Relaxed structures from a DFT study of these cases:
- As in place of one Mo atom in the top plane of the Mo(100) surface
- As in place of one Mo atom 1.4 Å below the Mo(100) surface
- As in place of one Mo atom 3.0 Å below the Mo(100) surface
- As in place of one Mo atom 4.6 Å below the Mo(100) surface

They can include metastable forms, forms that only their symmetry keeps from distorting, and reference structures, such as a clean host or a free molecule. Many lattices were held, and may come from another functional. Learned potentials proposed many of the starting structures, and made any amorphous part.

A slab (1 As and 55 Mo atoms), relaxed in rev-vdW-DF2 with the first 16 atoms held:
56
Lattice="8.9059 0 0 0 8.9059 0 0 0 22.9" pbc="T T F"
Mo 2.227 0 5.5
Mo 6.679 0 5.5
Mo 0 2.227 5.5
Mo 4.453 2.227 5.5
Mo 2.227 4.453 5.5
Mo 6.679 4.453 5.5
Mo 0 6.679 5.5
Mo 4.453 6.679 5.5
Mo 0 0 7.074
Mo 4.453 0 7.074
Mo 2.227 2.227 7.074
Mo 6.679 2.227 7.074
Mo 0 4.453 7.074
Mo 4.453 4.453 7.074
Mo 2.227 6.679 7.074
Mo 6.679 6.679 7.074
Mo 2.228 0 8.614
Mo 4.454 2.226 8.618
Mo 8.904 2.227 8.621
Mo 2.228 4.453 8.614
Mo 6.68 4.457 8.619
Mo 0 6.679 8.623
Mo 4.454 6.679 8.644
Mo 6.68 8.902 8.619
Mo 2.228 2.226 10.217
Mo 6.674 2.227 10.202
Mo 0 4.456 10.207
Mo 4.453 4.461 10.226
Mo 2.235 6.679 10.224
Mo 6.673 6.679 10.223
Mo 0 8.903 10.207
Mo 4.453 8.897 10.225
Mo 2.231 0.007 11.746
Mo 4.444 2.227 11.729
Mo 2.232 4.446 11.746
Mo 0.004 6.679 11.745
Mo 0.013 2.226 11.779
Mo 6.68 4.459 11.773
Mo 4.443 6.679 11.823
Mo 6.681 8.9 11.773
Mo 6.655 2.227 13.329
Mo 0.032 0 13.365
Mo 4.44 0.047 13.381
Mo 2.236 2.227 13.421
Mo 4.44 4.406 13.383
Mo 0.031 4.453 13.364
Mo 2.173 6.679 13.361
Mo 6.696 6.68 13.391
Mo 2.215 0.011 14.753
Mo 6.901 0.118 14.823
Mo 4.495 2.226 14.753
Mo 8.684 2.226 14.816
Mo 6.901 4.334 14.824
Mo 2.213 4.441 14.754
As 4.42 6.682 14.824
Mo 8.757 6.678 14.775

A slab (1 As and 55 Mo atoms), relaxed in rev-vdW-DF2 with the first 16 atoms held:
56
Lattice="8.9059 0 0 0 8.9059 0 0 0 22.9" pbc="T T F"
Mo 2.227 0 5.5
Mo 6.679 0 5.5
Mo 0 2.227 5.5
Mo 4.453 2.227 5.5
Mo 2.227 4.453 5.5
Mo 6.679 4.453 5.5
Mo 0 6.679 5.5
Mo 4.453 6.679 5.5
Mo 0 0 7.074
Mo 4.453 0 7.074
Mo 2.227 2.227 7.074
Mo 6.679 2.227 7.074
Mo 0 4.453 7.074
Mo 4.453 4.453 7.074
Mo 2.227 6.679 7.074
Mo 6.679 6.679 7.074
Mo 2.228 0 8.62
Mo 6.677 0 8.62
Mo 0 2.227 8.61
Mo 4.453 2.225 8.638
Mo 2.227 4.452 8.617
Mo 6.679 4.452 8.617
Mo 0 6.678 8.637
Mo 4.453 6.682 8.637
Mo 2.229 2.223 10.214
Mo 6.677 2.223 10.214
Mo 0 4.455 10.217
Mo 4.453 4.456 10.202
Mo 2.236 6.677 10.207
Mo 6.67 6.677 10.207
Mo 0 8.897 10.198
Mo 4.453 8.899 10.214
Mo 0 2.241 11.737
Mo 4.453 2.226 11.804
Mo 2.232 4.459 11.757
Mo 6.674 4.459 11.757
Mo 0 6.672 11.8
Mo 4.453 6.67 11.811
Mo 2.225 8.892 11.764
Mo 6.681 8.892 11.764
Mo 0 0.035 13.324
Mo 2.226 2.237 13.383
Mo 6.68 2.238 13.383
Mo 0 4.445 13.402
Mo 4.453 4.466 13.363
Mo 2.221 6.667 13.372
Mo 6.685 6.667 13.371
Mo 4.453 8.879 13.362
Mo 0 2.176 14.723
Mo 2.251 4.432 14.744
Mo 6.655 4.432 14.745
Mo 4.453 2.311 14.833
Mo 0 6.882 14.785
Mo 2.221 8.846 14.804
Mo 6.685 8.847 14.804
As 4.453 0.014 16.052

A slab (1 As and 55 Mo atoms), relaxed in rev-vdW-DF2 with the first 16 atoms held:
56
Lattice="8.9059 0 0 0 8.9059 0 0 0 22.9" pbc="T T F"
Mo 2.227 0 5.5
Mo 6.679 0 5.5
Mo 0 2.227 5.5
Mo 4.453 2.227 5.5
Mo 2.227 4.453 5.5
Mo 6.679 4.453 5.5
Mo 0 6.679 5.5
Mo 4.453 6.679 5.5
Mo 0 0 7.074
Mo 4.453 0 7.074
Mo 2.227 2.227 7.074
Mo 6.679 2.227 7.074
Mo 0 4.453 7.074
Mo 4.453 4.453 7.074
Mo 2.227 6.679 7.074
Mo 6.679 6.679 7.074
Mo 2.227 0.001 8.621
Mo 6.679 0.006 8.623
Mo 0.005 2.229 8.617
Mo 4.448 2.229 8.617
Mo 6.679 4.449 8.628
Mo 2.226 4.455 8.635
Mo 0.002 6.676 8.625
Mo 4.451 6.676 8.625
Mo 0.001 0.004 10.194
Mo 4.452 0.004 10.195
Mo 2.227 2.221 10.224
Mo 6.679 2.229 10.225
Mo 0.002 4.445 10.219
Mo 4.451 4.445 10.219
Mo 2.227 6.698 10.202
Mo 6.679 6.671 10.195
Mo 2.227 0.032 11.755
Mo 4.462 2.212 11.774
Mo 8.897 2.211 11.774
Mo 2.227 4.478 11.802
Mo 6.68 4.461 11.797
Mo 0.005 6.663 11.766
Mo 4.448 6.663 11.766
Mo 6.679 8.897 11.755
Mo 6.68 6.671 13.332
Mo 2.226 6.78 13.34
Mo 4.498 8.852 13.308
Mo 8.861 8.852 13.308
Mo 6.679 2.253 13.361
Mo 0.008 4.413 13.421
Mo 4.446 4.413 13.421
As 2.226 2.64 13.631
Mo 2.226 0.371 14.619
Mo 6.681 0.2 14.808
Mo 4.56 1.986 14.794
Mo 8.798 1.986 14.795
Mo 6.681 4.728 14.832
Mo 4.478 6.488 14.818
Mo 8.881 6.488 14.818
Mo 2.227 4.931 14.94

A slab (1 As and 55 Mo atoms), relaxed in rev-vdW-DF2 with the first 16 atoms held:
56
Lattice="8.9059 0 0 0 8.9059 0 0 0 22.9" pbc="T T F"
Mo 2.227 0 5.5
Mo 6.679 0 5.5
Mo 0 2.227 5.5
Mo 4.453 2.227 5.5
Mo 2.227 4.453 5.5
Mo 6.679 4.453 5.5
Mo 0 6.679 5.5
Mo 4.453 6.679 5.5
Mo 0 0 7.074
Mo 4.453 0 7.074
Mo 2.227 2.227 7.074
Mo 6.679 2.227 7.074
Mo 0 4.453 7.074
Mo 4.453 4.453 7.074
Mo 2.227 6.679 7.074
Mo 6.679 6.679 7.074
Mo 2.229 0 8.624
Mo 6.684 0 8.639
Mo 0 2.226 8.625
Mo 4.452 2.225 8.62
Mo 2.225 4.453 8.638
Mo 6.677 4.453 8.626
Mo 0 6.68 8.625
Mo 4.452 6.681 8.62
Mo 0.012 0 10.208
Mo 4.445 0 10.207
Mo 2.229 2.22 10.21
Mo 6.679 2.204 10.194
Mo 0.018 4.453 10.196
Mo 4.427 4.453 10.187
Mo 2.229 6.686 10.21
Mo 6.679 6.702 10.194
As 6.676 4.453 11.68
Mo 2.229 0 11.784
Mo 6.69 0 11.773
Mo 0.009 2.22 11.775
Mo 4.444 2.215 11.775
Mo 2.236 4.453 11.776
Mo 0.009 6.687 11.775
Mo 4.444 6.691 11.774
Mo 0.015 0.001 13.39
Mo 4.481 0 13.382
Mo 2.215 2.225 13.385
Mo 6.678 2.228 13.365
Mo 0.034 4.454 13.365
Mo 4.461 4.453 13.365
Mo 2.215 6.681 13.384
Mo 6.678 6.679 13.366
Mo 6.835 0.006 14.797
Mo 4.273 2.222 14.796
Mo 8.74 2.231 14.788
Mo 2.423 4.452 14.812
Mo 6.88 4.457 14.78
Mo 4.277 6.677 14.795
Mo 8.741 6.683 14.788
Mo 2.432 8.903 14.812

A slab (1 As and 55 Mo atoms), relaxed in rev-vdW-DF2 with the first 16 atoms held:
56
Lattice="8.9059 0 0 0 8.9059 0 0 0 22.9" pbc="T T F"
Mo 2.227 0 5.5
Mo 6.679 0 5.5
Mo 0 2.227 5.5
Mo 4.453 2.227 5.5
Mo 2.227 4.453 5.5
Mo 6.679 4.453 5.5
Mo 0 6.679 5.5
Mo 4.453 6.679 5.5
Mo 0 0 7.074
Mo 4.453 0 7.074
Mo 2.227 2.227 7.074
Mo 6.679 2.227 7.074
Mo 0 4.453 7.074
Mo 4.453 4.453 7.074
Mo 2.227 6.679 7.074
Mo 6.679 6.679 7.074
Mo 2.242 0 8.62
Mo 6.666 0 8.619
Mo 4.45 2.23 8.62
Mo 8.904 2.239 8.619
Mo 2.23 4.453 8.621
Mo 6.678 4.453 8.62
Mo 4.45 6.675 8.62
Mo 8.904 6.667 8.619
As 0 0 10.214
Mo 4.458 0 10.209
Mo 2.226 2.227 10.203
Mo 6.673 2.231 10.206
Mo 4.453 4.453 10.212
Mo 8.905 4.453 10.21
Mo 2.226 6.679 10.203
Mo 6.673 6.675 10.206
Mo 2.258 0 11.779
Mo 6.679 0 11.782
Mo 4.448 2.231 11.778
Mo 8.901 2.251 11.78
Mo 2.237 4.453 11.773
Mo 6.679 4.453 11.784
Mo 4.448 6.675 11.778
Mo 8.901 6.655 11.78
Mo 0.018 0 13.334
Mo 4.472 0 13.357
Mo 2.204 2.227 13.366
Mo 6.647 2.231 13.364
Mo 0.038 4.453 13.362
Mo 4.469 4.453 13.376
Mo 2.203 6.679 13.366
Mo 6.647 6.675 13.365
Mo 2.421 0 14.8
Mo 6.957 0 14.815
Mo 4.238 2.2 14.799
Mo 8.672 2.207 14.808
Mo 2.422 4.453 14.794
Mo 6.928 4.453 14.813
Mo 4.238 6.706 14.799
Mo 8.671 6.698 14.808
